Relaxed structures: amorphous SiO2/HfO2 with an oxide layer of 75% Nd and 25% Ga

Each slab has the added oxide between SiO2 below and HfO2 above. Learned potentials melted, quenched and relaxed it. DFT then relaxed only its middle, for up to 12 steps.

A slab (Ga2Hf24Nd6O108Si24), relaxed in r2SCAN:
164
Lattice="10.5 0 0 0 10.5 0 0 0 29" pbc="T T F"
O 7.487 4.775 5.111
O 4.785 4.361 5.22
O 6.222 2.207 5.383
O 9.976 4.324 5.544
O 2.153 3.563 5.58
O 9.567 6.902 5.576
Si 6.265 3.812 5.669
O 1.538 8.068 5.796
O 0.274 1.742 5.87
Si 8.825 5.439 5.873
O 6.051 10.086 5.943
O 8.296 1.01 6.036
O 9.984 9.557 5.965
Si 0.625 3.317 6.114
Si 3.409 4.463 6.103
O 2.889 5.972 6.124
O 4.306 8.141 6.2
Si 10.488 8.053 6.314
Si 6.728 1.001 6.367
Si 9.77 0.587 6.457
Si 2.859 7.511 6.564
Si 5.507 8.925 6.946
O 6.395 3.799 7.289
O 8.242 5.737 7.36
O 6.797 7.999 7.384
O 3.838 4.085 7.637
O 0.604 3.731 7.668
O 6.477 1.127 7.994
O 0.049 7.833 7.965
O 9.853 0.628 8.064
O 2.609 7.785 8.148
Si 7.15 6.618 8.177
Si 5.287 4.387 8.299
O 4.895 9.647 8.264
O 5.663 5.964 8.365
Si 1.225 7.308 8.945
Si 5.761 0.212 9.129
Si 0.898 4.084 9.193
O 0.854 5.74 9.277
Si 10.124 1.309 9.544
O 7.843 6.702 9.62
O 10.354 2.921 9.767
O 5.356 3.747 9.76
O 0.906 0.416 10.032
O 2.278 3.792 9.96
O 4.958 1.19 10.136
O 6.728 9.809 10.062
O 1.296 8.175 10.305
O 8.943 1.019 10.639
Si 5.147 2.613 10.887
Si 1.012 9.601 10.981
Si 7.84 6.509 11.231
Si 2.61 3.98 11.556
Si 6.509 9.252 11.576
O 6.992 5.189 11.721
O 6.882 7.723 11.712
O 3.833 2.901 11.788
O 10.092 9.463 11.776
O 6.406 2.632 11.934
O 9.292 6.485 11.859
O 4.934 9.371 11.943
O 3.031 5.434 12.032
O 2.233 10.042 11.969
Si 9.046 0.232 12.055
O 1.315 3.454 12.393
O 7.581 10.113 12.479
Si 7.021 3.95 12.773
Si 3.621 9.73 12.823
Nd 0.054 5.283 13.263
O 9.682 0.856 13.386
O 8.49 3.63 13.362
O 3.868 0.629 13.569
Nd 1.535 1.49 13.738
Nd 4.395 6.239 13.745
O 3.177 8.477 13.753
O 5.879 4.199 13.935
O 6.028 7.787 14.292
O 2.026 5.303 14.811
Nd 5.285 2.088 14.857
Nd 9.421 9.368 14.976
O 3.08 2.833 15.055
O 1.062 10.233 15.119
O 9.357 5.317 15.152
O 0.468 7.681 15.293
O 0.518 3.179 15.384
Ga 8.923 3.545 15.355
Si 2.006 3.903 15.607
Hf 2.215 8.62 15.675
O 7.172 10.068 15.74
O 3.934 7.163 15.845
Hf 5.593 8.77 15.852
O 7.81 2.212 15.955
O 3.945 9.985 16.016
Nd 0.103 6.041 16.98
O 5.032 2.099 17.118
O 2.344 4.38 17.183
O 8.695 7.327 17.336
O 9.371 9.908 17.295
O 5.836 7.45 17.437
Hf 7.644 0.739 17.453
O 8.737 4.549 17.511
O 5.578 4.868 17.485
O 2.108 7.152 17.463
Hf 3.915 6.161 17.644
O 1.929 9.696 17.553
O 5.703 10.169 17.826
Hf 3.732 0.601 17.855
Ga 0.411 0.459 17.976
O 1.83 1.687 17.953
Hf 7.294 6 17.986
O 9.527 1.713 18.161
O 7.145 2.186 18.864
Hf 5.472 3.294 18.863
Hf 9.077 8.528 19.016
Hf 8.926 3.344 19.081
Hf 2.196 3.356 19.052
Hf 1.984 8.385 19.119
O 0.223 7.362 19.172
O 3.939 7.431 19.175
Hf 5.696 8.673 19.152
O 3.88 2.136 19.34
O 0.339 4.203 19.395
O 3.74 4.714 19.397
O 7.338 7.357 19.492
O 3.768 9.9 19.516
O 7.525 9.927 19.456
O 7.244 4.65 19.564
O 0.331 9.915 19.558
O 2.074 3.483 21.184
O 5.576 3.479 21.182
O 9.071 3.482 21.181
O 2.078 8.732 21.188
O 5.572 8.731 21.182
O 9.073 8.73 21.185
O 2.074 0.76 21.38
O 5.572 0.759 21.381
O 9.073 0.757 21.379
O 2.074 6.011 21.379
O 5.574 6.008 21.376
O 9.074 6.01 21.379
Hf 0.323 4.898 21.666
Hf 3.824 4.896 21.665
Hf 7.323 4.896 21.665
Hf 0.323 10.147 21.669
Hf 3.822 10.145 21.67
Hf 7.321 10.146 21.667
Hf 2.073 2.233 22.769
Hf 5.573 2.233 22.769
Hf 9.072 2.234 22.766
Hf 2.075 7.482 22.771
Hf 5.574 7.483 22.767
Hf 9.074 7.483 22.77
O 0.32 3.53 23.14
O 3.824 3.528 23.141
O 7.323 3.53 23.143
O 0.322 8.778 23.144
O 3.827 8.778 23.147
O 7.321 8.779 23.141
O 0.323 1.088 23.194
O 3.821 1.087 23.195
O 7.323 1.088 23.191
O 0.325 6.337 23.193
O 3.825 6.335 23.192
O 7.324 6.337 23.191

A slab (Ga2Hf24Nd6O108Si24), relaxed in r2SCAN:
164
Lattice="10.5 0 0 0 10.5 0 0 0 29" pbc="T T F"
O 8.751 1.072 5.097
O 0.899 1.515 5.214
O 9.747 3.645 5.305
O 7.981 8.925 5.375
O 6.188 0.344 5.575
O 3.649 1.097 5.629
O 9.071 6.394 5.581
Si 9.928 2.061 5.685
Si 7.746 10.481 5.815
O 7.373 4.471 5.954
Si 8.949 4.845 6.087
Si 2.13 1.106 6.213
Si 8.864 7.868 6.256
O 10.311 8.581 6.335
Si 5.07 1.144 6.427
O 5.533 2.681 6.594
O 1.906 10.106 6.789
Si 6.373 3.944 7.104
O 9.815 1.931 7.314
O 2.064 2.247 7.346
O 8.029 0.079 7.42
O 5.334 5.141 7.445
Si 0.784 9.171 7.472
O 9.45 4.824 7.643
O 8.181 7.773 7.741
O 4.922 0.519 7.928
O 1.421 7.861 8.158
Si 9.256 0.728 8.253
O 7.304 3.575 8.398
O 10.433 10.126 8.485
O 3.167 4.187 8.594
Si 4.35 5.271 8.714
Si 2.384 2.801 8.809
O 3.718 6.763 8.793
Si 8.501 4.528 8.935
O 7.679 5.862 9.24
Si 7.835 7.445 9.261
Si 2.211 7.148 9.374
Si 4.675 0.789 9.48
O 3.516 1.895 9.559
O 8.899 1.187 9.748
O 6.371 7.841 9.845
O 1.209 2.765 9.929
O 1.471 5.91 10.042
O 5.147 5.31 10.136
O 6.057 1.23 10.156
O 8.951 7.898 10.324
O 4.183 9.996 10.316
O 9.095 4.212 10.415
O 2.219 8.331 10.491
Si 5.781 6.638 10.836
Si 2.843 9.63 11.147
O 1.862 0.398 11.171
Si 9.238 0.848 11.302
Si 1.416 1.932 11.377
O 6.474 3.348 11.57
O 9.862 9.89 11.565
Si 6.363 1.788 11.658
O 4.764 7.541 11.722
Ga 7.736 4.569 11.777
Nd 0.483 4.991 11.798
Si 9.413 8.336 11.828
O 10.335 1.904 11.875
O 6.915 6.181 11.867
O 7.789 0.974 12.068
O 2.294 2.787 12.374
O 10.463 7.283 12.455
O 5.282 1.135 12.668
O 3.202 9.231 12.697
O 8.331 8.503 13.04
Nd 6.282 9.507 12.993
Si 3.882 7.785 13.063
O 8.786 4.709 13.249
O 2.873 6.531 13.154
O 1.171 4.718 14.023
Nd 3.7 2.156 14.289
O 6.823 2.942 14.268
O 4.915 8.034 14.261
Si 2.308 5.741 14.445
Nd 9.864 7.712 14.885
Hf 7.804 4.543 15.006
O 6.63 10.272 15.056
O 3.515 4.872 15.156
O 3.567 0.113 15.415
O 1.6 6.796 15.431
O 1.76 2.074 15.521
O 6.063 5.49 15.633
Hf 6.949 1.601 15.675
O 9.323 5.628 15.771
O 8.633 2.891 16.139
O 0.946 9.143 16.172
O 5.228 2.324 16.272
Nd 0.542 3.976 16.272
Si 4.586 5.464 16.304
O 8.184 8.296 16.347
Hf 2.063 0.343 16.53
Nd 5.789 8.509 16.553
O 4.003 6.925 16.809
Hf 1.901 7.575 17.314
O 4.447 4.513 17.615
O 7.132 1.208 17.765
O 0.331 1.851 17.773
O 1.856 5.463 17.794
O 3.287 1.543 18.095
O 6.814 6.692 18.058
O 0.073 7.198 18.132
O 2.683 9.311 18.116
Hf 8.593 7.582 18.161
Hf 8.846 2.471 18.26
Hf 5.318 2.662 18.306
O 7.139 3.695 18.449
O 9.85 4.181 18.393
O 5.405 9.601 18.641
Ga 1.646 2.296 18.981
O 8.307 9.143 19.216
Hf 7.038 0.039 19.54
Hf 3.454 5.226 19.491
Hf 0.304 5.53 19.474
Hf 3.621 10.468 19.493
Hf 6.703 5.36 19.553
O 1.816 3.906 19.782
O 5.258 1.271 19.934
O 8.544 1.467 19.944
O 5.022 3.92 19.862
O 8.729 6.223 19.888
O 5.063 6.473 20.004
O 1.968 6.627 20.023
O 1.893 0.934 20.098
O 3.503 0.028 21.648
O 7.007 0.027 21.649
O 0.002 0.033 21.65
O 0.009 5.284 21.655
O 3.501 5.276 21.653
O 7.002 5.277 21.651
O 0.004 2.561 21.841
O 3.504 2.554 21.845
O 7.006 2.553 21.844
O 0.006 7.809 21.844
O 3.504 7.803 21.847
O 7.006 7.803 21.845
Hf 1.752 1.442 22.131
Hf 5.254 1.44 22.132
Hf 8.756 1.441 22.134
Hf 1.754 6.69 22.139
Hf 5.254 6.69 22.136
Hf 8.756 6.692 22.135
Hf 0.005 4.027 23.236
Hf 3.504 4.025 23.236
Hf 7.005 4.025 23.234
Hf 0.005 9.279 23.234
Hf 3.505 9.276 23.233
Hf 7.006 9.276 23.234
O 1.753 0.071 23.603
O 5.254 0.069 23.605
O 8.753 0.069 23.609
O 1.755 5.32 23.615
O 5.253 5.318 23.608
O 8.752 5.319 23.606
O 1.753 2.877 23.66
O 5.255 2.877 23.659
O 8.757 2.878 23.662
O 1.755 8.13 23.663
O 5.255 8.128 23.659
O 8.756 8.128 23.662

A slab (Ga2Hf24Nd6O108Si24), relaxed in r2SCAN:
164
Lattice="10.5 0 0 0 10.5 0 0 0 30" pbc="T T F"
O 8.5 3.417 5.247
O 6.526 1.433 5.765
Si 7.221 2.867 6.167
O 3.839 0.305 6.335
O 5.876 3.805 6.379
Si 9.366 3.855 6.636
Si 5.399 0.698 6.732
O 9.153 5.465 6.789
O 0.466 3.497 6.856
O 6.089 9.77 6.999
O 1.533 9.385 7.186
Si 2.679 0.043 7.483
O 8.234 2.994 7.519
O 3.312 3.668 7.48
O 7.688 7.738 7.577
O 1.906 1.447 7.715
Si 4.943 3.433 7.69
Si 1.785 3.06 7.782
O 5.182 1.82 7.922
Si 8.811 6.591 7.91
O 10.291 7.312 8.102
Si 6.584 8.789 8.167
Si 1.046 8.331 8.365
O 2.461 7.602 8.808
O 5.242 8.067 8.789
O 3.459 9.999 8.829
O 5.672 4.279 8.87
O 8.081 5.749 9.107
O 7.314 9.8 9.216
O 1.367 3.552 9.278
Si 3.756 8.474 9.361
O 0.505 9.265 9.579
Si 6.877 4.902 9.847
O 5.419 0.962 10.458
Si 6.772 0.01 10.608
Si 1.845 3.281 10.752
O 3.438 2.885 10.95
O 7.744 3.943 10.885
O 5.996 5.802 10.88
O 3.85 8.211 10.942
O 0.856 2.062 11.142
Si 0.138 8.723 11.125
O 2.897 0.445 11.269
Si 4.167 1.454 11.341
O 7.882 0.68 11.503
O 0.968 7.308 11.465
O 1.672 4.63 11.62
O 9.141 8.473 11.551
O 6.213 9.261 11.576
Si 1.498 0.855 11.999
O 9.692 5.427 12.047
Si 4.881 8.512 12.147
O 0.632 9.982 12.142
Si 0.734 5.863 12.161
Si 8.439 4.405 12.307
Si 5.81 5.705 12.501
O 4.608 1.564 12.923
O 5.463 7.239 12.946
O 4.658 4.769 13.062
O 7.272 5.239 13.126
O 9.064 3.235 13.227
O 4.068 9.463 13.16
Nd 8.209 9.737 13.181
O 1.738 1.549 13.438
O 1.342 5.818 13.705
Si 4.654 0.254 13.964
Nd 3.063 3.674 14.054
O 9.41 0.86 14.432
O 6.149 10.322 14.393
Si 8.711 2.334 14.564
O 1.373 8.319 14.66
O 7.138 2.378 14.792
Si 1.48 6.796 15.022
Nd 1.092 10.476 15.002
O 3.531 0.59 15.084
O 8.567 8.592 15.686
O 4.416 3.22 15.781
O 2.86 6.278 15.781
O 9.251 3.064 15.95
O 4.723 8.209 15.986
O 0.382 6.349 16.121
Nd 6.678 3.989 16.298
O 1.766 3.276 16.523
Ga 9.268 7.161 16.538
Nd 6.477 9.399 16.474
Si 4.133 6.912 16.64
Hf 3.455 1.79 16.756
O 5.187 5.723 16.916
O 8.21 5.72 16.919
O 1.706 0.594 17.067
O 5.13 0.712 17.224
Ga 0.077 3.048 17.168
O 3.595 7.14 18.206
Nd 1.547 5.78 18.271
O 9.91 7.179 18.426
O 10.212 1.831 18.599
O 10.175 4.364 18.581
O 3.358 1.83 18.808
O 6.746 4.397 18.766
O 6.774 7.008 18.833
O 6.921 9.733 18.822
O 6.955 1.738 18.888
O 3.438 4.533 18.875
O 10.281 9.83 18.919
Hf 8.438 5.795 19.004
O 3.337 9.829 19.003
Hf 1.557 0.461 19.103
Hf 5.098 5.738 19.096
Hf 5.115 0.582 19.236
Hf 8.599 0.581 19.327
O 1.565 7.278 20.064
Hf 10.298 8.324 20.279
Hf 3.257 8.373 20.339
Hf 6.842 3.127 20.394
Hf 3.267 3.224 20.369
Hf 10.357 3.217 20.363
Hf 6.804 8.341 20.374
O 1.509 1.969 20.47
O 4.935 7.226 20.511
O 5.069 2.049 20.62
O 8.585 7.21 20.579
O 8.676 1.974 20.732
O 8.568 4.514 20.724
O 1.508 4.47 20.776
O 5.141 4.534 20.82
O 1.532 9.701 20.827
O 5.169 9.737 20.82
O 8.534 9.739 20.837
O 3.318 3.345 22.479
O 6.815 3.349 22.482
O 10.321 3.353 22.477
O 3.32 8.597 22.47
O 6.819 8.6 22.474
O 10.319 8.602 22.478
O 3.321 0.623 22.672
O 6.821 0.628 22.667
O 10.321 0.628 22.664
O 3.319 5.871 22.666
O 6.821 5.875 22.669
O 10.318 5.879 22.675
Hf 1.566 4.76 22.961
Hf 5.069 4.756 22.96
Hf 8.57 4.763 22.962
Hf 1.569 10.011 22.956
Hf 5.071 10.01 22.956
Hf 8.571 10.011 22.957
Hf 3.32 2.094 24.063
Hf 6.821 2.094 24.062
Hf 10.321 2.095 24.059
Hf 3.32 7.344 24.054
Hf 6.82 7.347 24.057
Hf 10.32 7.349 24.063
O 1.566 3.388 24.435
O 5.065 3.389 24.439
O 8.572 3.387 24.433
O 1.572 8.639 24.429
O 5.069 8.639 24.428
O 8.569 8.641 24.43
O 1.568 0.945 24.485
O 5.073 0.947 24.484
O 8.571 0.946 24.485
O 1.572 6.198 24.486
O 5.07 6.198 24.48
O 8.567 6.199 24.491

A slab (Ga2Hf24Nd6O108Si24), relaxed in r2SCAN:
164
Lattice="10.5 0 0 0 10.5 0 0 0 29" pbc="T T F"
O 1.021 2.878 5.089
O 8.848 3.365 5.069
O 9.662 0.844 5.22
O 8.934 8.699 5.216
O 3.728 3.622 5.255
O 1.872 5.429 5.276
O 8.555 5.945 5.299
O 5.6 1.878 5.557
Si 10.038 2.383 5.609
O 6.349 4.383 5.551
Si 2.183 3.877 5.684
Si 7.954 4.515 5.815
O 3.03 7.819 5.903
Si 5.149 3.364 6.003
Si 9.135 7.288 6.018
Si 8.817 10.15 5.951
O 4.617 9.996 6.072
O 7.244 10.468 6.068
Si 1.817 6.752 6.231
O 0.26 7.228 6.196
Si 5.798 0.552 6.448
Si 4.233 8.568 6.738
O 5.679 7.827 6.933
O 10.024 2.492 7.237
O 2.139 3.711 7.305
O 8.171 4.303 7.431
O 8.223 7.359 7.377
O 9.385 9.998 7.452
O 4.959 3.397 7.63
O 2.187 6.271 7.742
O 5.723 0.973 8.03
Si 6.803 7.678 8.102
Si 9.48 3.697 8.179
O 1.15 9.013 8.25
O 0.044 4.913 8.281
Si 1.66 4.864 8.338
O 3.749 8.803 8.252
Si 10.202 9.527 8.734
Si 5.247 2.318 8.845
Si 2.46 8.733 9.162
O 10.25 0.426 9.596
O 9.259 2.984 9.591
O 6.565 7.736 9.59
O 3.971 2.042 9.843
O 9.701 8.41 9.766
O 6.388 2.819 9.89
O 1.981 4.888 9.929
O 2.394 7.431 10.126
O 2.601 10.035 10.084
Si 9.593 1.627 10.478
Si 1.772 6.172 10.949
O 8.094 1.125 10.975
Si 6.883 2.161 11.32
Si 10.176 8.212 11.312
O 0.266 6.681 11.376
Si 3.986 1.916 11.486
O 0.058 2.068 11.665
Si 2.379 9.837 11.655
O 0.853 9.266 11.835
O 5.497 1.355 11.888
O 2.836 0.862 12.155
O 3.551 3.265 12.241
O 8.869 8.415 12.183
O 3.478 8.805 12.188
O 2.334 5.717 12.384
O 6.131 8.277 12.413
O 7.317 3.068 12.541
Si 7.6 7.912 13.064
Si 4.689 8.334 13.146
Nd 1.417 2.64 13.291
Ga 3.823 5.06 13.305
O 7.745 6.375 13.403
O 4.235 6.938 13.87
O 5.293 4.406 14.183
Nd 7.665 4.359 14.341
O 4.751 9.455 14.333
O 7.692 8.931 14.362
Nd 6.446 0.588 14.542
O 0.807 0.792 14.704
O 10.241 3.635 14.695
O 2.734 4.358 14.724
O 1.411 8.47 14.698
Nd 0.901 6.09 14.878
O 8.077 2.112 15.454
Si 0.934 9.809 15.484
O 9.436 6.735 15.744
O 5.134 2.032 15.844
Hf 4.421 3.815 15.91
Hf 10.088 1.993 15.957
Nd 3.635 8.216 15.964
O 9.936 9.793 16.135
Hf 8.463 8.337 16.171
O 6.206 4.436 16.6
O 2.094 9.932 16.642
O 6.824 10.147 16.636
O 2.203 6.538 16.725
O 1.3 2.661 16.768
O 6.611 7.417 16.758
Nd 7.071 2.295 17.641
Ga 6.898 5.807 17.678
O 9.316 1.712 17.875
O 3.491 4.388 17.976
O 4.288 8.925 18.034
O 8.325 4.702 18.109
Hf 6.317 9.143 18.206
O 3.634 1.329 18.276
O 8.354 8.489 18.289
Hf 2.189 2.743 18.502
Hf 1.934 5.961 18.616
Hf 2.539 9.993 18.708
O 0.056 6.514 18.861
O 5.872 6.12 19.136
O 6.321 0.396 19.175
O 0.938 4.22 19.194
O 1.191 1.121 19.296
O 1.09 8.793 19.253
O 5.801 3.126 19.432
Hf 9.502 4.896 19.684
Hf 9.792 1.294 19.815
Hf 9.73 8.215 19.771
Hf 4.681 4.776 19.857
Hf 4.772 1.404 19.963
O 3.157 6.216 20.131
O 8.85 3.007 20.3
O 8.95 10.091 20.297
O 3.374 3.032 20.354
O 8.634 6.572 20.397
O 3.542 10.256 20.387
O 4.668 1.323 21.997
O 9.915 1.32 21.977
O 4.665 4.821 21.996
O 9.915 4.815 21.981
O 4.668 8.317 21.995
O 9.915 8.32 21.979
O 2.139 1.319 22.184
O 7.386 1.316 22.181
O 2.141 4.815 22.187
O 7.386 4.817 22.174
O 2.142 8.32 22.186
O 7.387 8.316 22.171
Hf 3.257 3.067 22.482
Hf 8.504 3.067 22.459
Hf 3.258 6.568 22.479
Hf 8.506 6.566 22.459
Hf 3.256 10.07 22.479
Hf 8.504 10.066 22.458
Hf 0.663 1.316 23.567
Hf 5.922 1.315 23.578
Hf 0.667 4.814 23.569
Hf 5.923 4.816 23.576
Hf 0.667 8.318 23.567
Hf 5.924 8.314 23.574
O 9.873 3.066 23.934
O 9.874 6.568 23.933
O 9.871 10.072 23.933
O 1.815 3.064 24.003
O 4.628 3.071 23.956
O 7.071 3.068 23.992
O 1.813 6.567 23.996
O 4.627 6.568 23.955
O 7.071 6.567 23.99
O 1.812 10.067 24
O 4.627 10.07 23.951
O 7.07 10.061 23.992

A slab (Ga2Hf24Nd6O108Si24), relaxed in r2SCAN:
164
Lattice="10.5 0 0 0 10.5 0 0 0 29" pbc="T T F"
O 0.058 4.29 5.011
O 0.013 8.662 5.003
O 9.067 2.102 5.119
O 8.322 10.027 5.081
O 1.52 6.485 5.253
O 8.272 7.332 5.276
O 2.578 8.879 5.342
O 6.614 1.457 5.4
O 2.605 4.09 5.376
O 8.034 4.657 5.473
Si 9.26 3.594 5.68
Si 1.286 8.006 5.731
Si 9.034 8.709 5.652
Si 8.101 0.973 5.755
Si 1.323 4.971 5.75
O 4.821 10.1 5.766
O 4.25 2.17 5.86
O 4.728 7.453 5.897
O 4.949 4.838 6.198
Si 3.943 8.838 6.193
Si 5.319 1.043 6.256
Si 3.852 3.66 6.288
Si 8.076 6.075 6.28
Si 5.199 6.271 6.903
O 6.773 6.34 7.164
O 9.481 3.463 7.297
O 1.049 8.034 7.343
O 9.126 8.83 7.277
O 8.233 0.871 7.378
O 1.112 4.947 7.378
O 9.29 6.03 7.361
O 5.707 0.946 7.846
O 3.523 3.583 7.848
O 3.565 8.89 7.772
Si 10.117 4.784 8.001
Si 10.39 8.672 8.279
O 4.507 6.543 8.35
Si 7.152 0.854 8.597
O 1.491 1.993 8.625
O 0.313 10.134 8.866
Si 3.837 7.867 9.021
Si 2.837 2.848 9.117
O 7.331 2.193 9.49
O 10.014 7.792 9.547
Si 0.675 1.009 9.606
O 10.096 4.734 9.594
O 7.357 10.118 9.62
O 3.71 1.587 9.8
O 2.617 7.507 9.967
O 4.991 8.54 9.996
O 9.849 1.754 10.143
O 2.523 3.903 10.252
Si 8.413 2.216 10.685
O 1.545 0.691 11.003
Si 9.386 4.909 11.063
O 8.635 6.345 11.063
Si 9.532 7.695 11.079
Si 3.175 1.014 11.221
Si 7.558 10.089 11.228
O 8.378 3.673 11.338
Nd 2.128 5.787 11.349
Si 4.832 8.832 11.569
O 8.692 9.009 11.571
O 7.969 1.072 11.776
O 3.641 9.98 11.781
O 0.325 7.658 12.041
O 6.173 9.774 12.022
O 0.06 4.902 12.138
O 3.631 1.913 12.438
O 4.783 7.682 12.641
Nd 1.01 9.539 13.282
O 2.107 5.997 13.617
Nd 5.003 0.852 13.844
O 8.113 6.384 13.773
Nd 10.149 5.924 14.225
O 9.822 0.303 14.318
Nd 6.317 7.248 14.538
O 6.917 1.901 14.583
Ga 8.724 1.74 14.709
O 2.662 8.302 14.764
O 10.404 8.303 14.796
O 2.574 0.534 14.854
Si 2.826 6.598 14.919
O 9.46 3.479 14.968
O 4.334 6.226 15.219
O 4.2 2.481 15.282
O 7.633 9.111 15.713
Si 2.822 1.874 15.828
O 4.889 9.945 15.929
O 1.532 2.751 16.128
Hf 9.616 9.551 16.062
O 1.806 6.225 16.174
Nd 6.168 3.428 16.273
O 6.793 5.595 16.266
Hf 2.932 9.498 16.294
O 9.007 1.283 16.584
Hf 10.189 3.17 16.783
O 0.988 10.158 16.927
Hf 6.51 9.825 17.206
O 3.083 1.052 17.303
O 10.299 7.884 17.498
O 5.867 8.043 17.706
O 6.391 1.364 17.832
O 4.419 3.426 17.794
O 8.348 3.587 17.751
Ga 6.584 6.358 17.846
O 0.155 4.869 17.862
O 2.928 8.212 17.928
Hf 1.295 6.603 18.075
O 8.379 9.822 18.247
O 10.298 2.035 18.616
Hf 1.197 0.603 18.694
Hf 8.276 1.637 18.744
O 8.152 6.545 18.779
Hf 4.449 1.349 18.875
O 5.166 6.09 19.037
O 5.297 9.949 19.168
Hf 4.392 8.011 19.297
Hf 9.421 8.274 19.28
Hf 3.963 4.394 19.439
Hf 9.162 4.872 19.372
O 2.589 6.048 19.719
O 0.514 9.506 19.68
O 2.842 0.371 19.771
O 2.399 3.141 19.756
O 0.044 6.626 19.824
O 5.135 2.746 20.019
O 7.867 3.224 20.056
O 8.266 0.628 20.66
O 0.465 1.147 21.008
O 0.088 4.345 21.038
O 3.388 8.588 20.979
O 8.413 5.474 21.171
O 8.585 8.305 21.226
O 4.996 4.688 21.287
O 5.901 8.062 21.368
Hf 1.504 2.857 21.532
Hf 6.488 3.17 21.553
Hf 6.93 9.908 21.636
Hf 1.79 10.012 21.568
O 5.793 1.248 21.708
Hf 1.396 6.119 21.79
O 0.938 8.088 21.904
O 2.817 1.408 22.059
Hf 7.067 6.591 22.315
Hf 9.487 1.093 22.478
O 2.432 4.314 22.539
O 8.121 2.588 22.6
Hf 9.276 4.401 22.695
Hf 4.276 8.228 22.771
Hf 9.66 8.372 22.937
O 6.998 4.664 23.002
O 2.979 6.641 22.997
Hf 4.403 0.998 23.141
O 0.084 2.781 23.121
Hf 4.286 4.901 23.102
O 8.31 10.05 23.144
O 0.308 10.143 23.089
O 10.359 6.061 23.181
O 3.081 9.79 23.301
O 5.594 9.809 23.261
O 5.364 6.614 23.535
O 4.733 2.948 23.616
O 8.127 7.349 23.708

A slab (Ga2Hf24Nd6O108Si24), relaxed in r2SCAN:
164
Lattice="10.5 0 0 0 10.5 0 0 0 29" pbc="T T F"
O 4.976 3.59 5.191
O 7.311 4.863 5.243
O 5.118 6.359 5.251
O 6.064 8.851 5.303
O 5.819 0.955 5.392
O 8.28 0.032 5.524
O 8.697 2.614 5.497
O 0.345 1.408 5.57
O 3.318 1.573 5.67
Si 5.746 4.946 5.707
Si 4.845 2.131 5.943
O 3.46 8.271 5.906
Si 6.719 10.214 5.928
O 9.864 5.05 6.001
Si 5.002 7.804 5.981
Si 9.296 1.217 6.073
Si 8.514 4.124 6.055
Si 1.825 1.175 6.247
O 1.703 10.051 6.253
O 1.164 7.209 6.458
Si 2.095 8.552 6.733
Si 0.31 5.913 7.032
O 5.679 4.941 7.34
O 1.847 2.175 7.535
O 5.481 2.404 7.453
O 7.958 3.794 7.552
O 5.318 7.782 7.581
O 6.62 9.999 7.565
O 9.252 0.925 7.703
O 1.253 4.799 7.765
Si 6.4 3.652 8.024
O 9.771 6.56 8.058
O 2.117 8.838 8.332
Si 1.799 3.466 8.514
Si 5.643 9.071 8.514
O 8.858 8.914 8.732
O 4.357 10.012 8.832
Si 9.139 0.038 9.034
O 3.325 3.762 8.978
Si 9.433 7.525 9.386
Si 2.893 9.697 9.428
O 2.377 0.694 9.541
O 6.018 3.632 9.585
O 0.916 2.89 9.785
O 10.496 0.278 9.93
O 6.302 8.657 9.882
O 8.015 0.708 9.986
Si 4.467 3.422 10.078
O 0.323 7.534 10.217
Si 1.156 1.356 10.338
O 8.31 7.248 10.636
O 4.289 1.961 10.739
O 2.593 8.861 10.787
Si 7.086 8.281 11.229
O 4.244 4.47 11.277
Si 1.392 7.94 11.389
Si 8.151 0.648 11.614
O 1.85 1.517 11.85
O 2.069 6.498 11.869
O 7.776 9.589 11.949
Si 3.55 1.435 12.099
O 7.063 1.723 12.22
O 9.528 1.016 12.321
O 5.998 7.822 12.316
O 8.766 3.968 12.446
O 4.08 10.496 12.472
O 0.627 8.485 12.688
Si 4.565 4.146 12.824
Si 7.482 3.139 12.941
O 6.155 4.06 13.063
O 3.9 2.651 13.191
Nd 9.966 5.856 13.159
Ga 4.865 8.985 13.254
Si 2.762 6.484 13.384
O 3.975 5.446 13.548
O 3.348 7.967 13.719
Nd 0.132 2.082 13.944
O 1.497 6.258 14.355
O 7.82 2.681 14.509
O 2.048 0.931 14.637
O 10.2 4.201 14.841
O 8.426 6.067 14.755
Nd 1.567 9.178 14.769
O 5.311 9.577 14.89
O 2.77 3.928 15.196
Nd 7.166 0.328 15.397
O 9.76 0.963 15.687
Hf 3.179 2.187 15.709
Hf 8.278 4.204 15.737
O 10.326 8.233 15.735
Ga 8.678 7.478 15.889
O 5.206 1.659 15.967
O 7.355 8.608 16.023
Nd 1.246 4.945 16.446
O 6.557 4.764 16.456
O 1.489 2.463 17.003
Nd 5.337 8.401 17.158
O 9.081 3.249 17.344
O 1.805 7.055 17.335
O 1.301 9.997 17.399
O 9.271 6.612 17.494
Hf 10.481 1.155 17.572
O 4.359 6.332 17.649
O 3.891 10.223 17.572
O 3.894 3.056 17.668
O 6.7 0.081 17.806
O 9.344 9.881 17.762
Hf 0.239 8.277 17.89
Hf 5.142 1.316 17.955
Hf 5.332 4.595 18.017
O 6.38 2.737 18.627
O 1.694 4.79 18.811
O 6.952 8.126 18.877
Hf 2.872 6.623 19.095
Hf 2.51 3.034 19.211
Hf 8.204 3.279 19.193
O 6.879 5.09 19.178
Hf 8.199 6.553 19.238
Hf 8.028 9.842 19.17
Hf 2.627 10.042 19.163
O 1.396 1.304 19.302
O 9.06 1.379 19.429
O 1.522 8.329 19.467
O 4.042 8.353 19.569
O 4.009 1.304 19.68
O 4.065 4.771 19.71
O 9.367 4.855 19.726
O 9.395 8.269 19.678
O 2.892 3.08 21.311
O 8.143 3.076 21.31
O 2.894 6.573 21.305
O 8.142 6.578 21.305
O 2.892 10.09 21.303
O 8.14 10.089 21.302
O 0.167 3.079 21.509
O 5.418 3.075 21.499
O 0.164 6.576 21.503
O 5.416 6.571 21.506
O 0.165 10.08 21.499
O 5.414 10.075 21.503
Hf 4.299 1.326 21.791
Hf 9.549 1.328 21.794
Hf 4.299 4.822 21.797
Hf 9.551 4.825 21.797
Hf 4.305 8.324 21.793
Hf 9.552 8.328 21.79
Hf 1.636 3.077 22.897
Hf 6.882 3.073 22.892
Hf 1.637 6.576 22.888
Hf 6.887 6.572 22.891
Hf 1.636 10.08 22.887
Hf 6.887 10.077 22.888
O 0.483 1.325 23.32
O 2.925 1.328 23.265
O 5.732 1.326 23.317
O 8.174 1.325 23.267
O 0.486 4.83 23.323
O 2.927 4.827 23.269
O 5.735 4.821 23.321
O 8.175 4.827 23.265
O 0.49 8.328 23.311
O 2.929 8.329 23.258
O 5.74 8.323 23.317
O 8.179 8.329 23.259
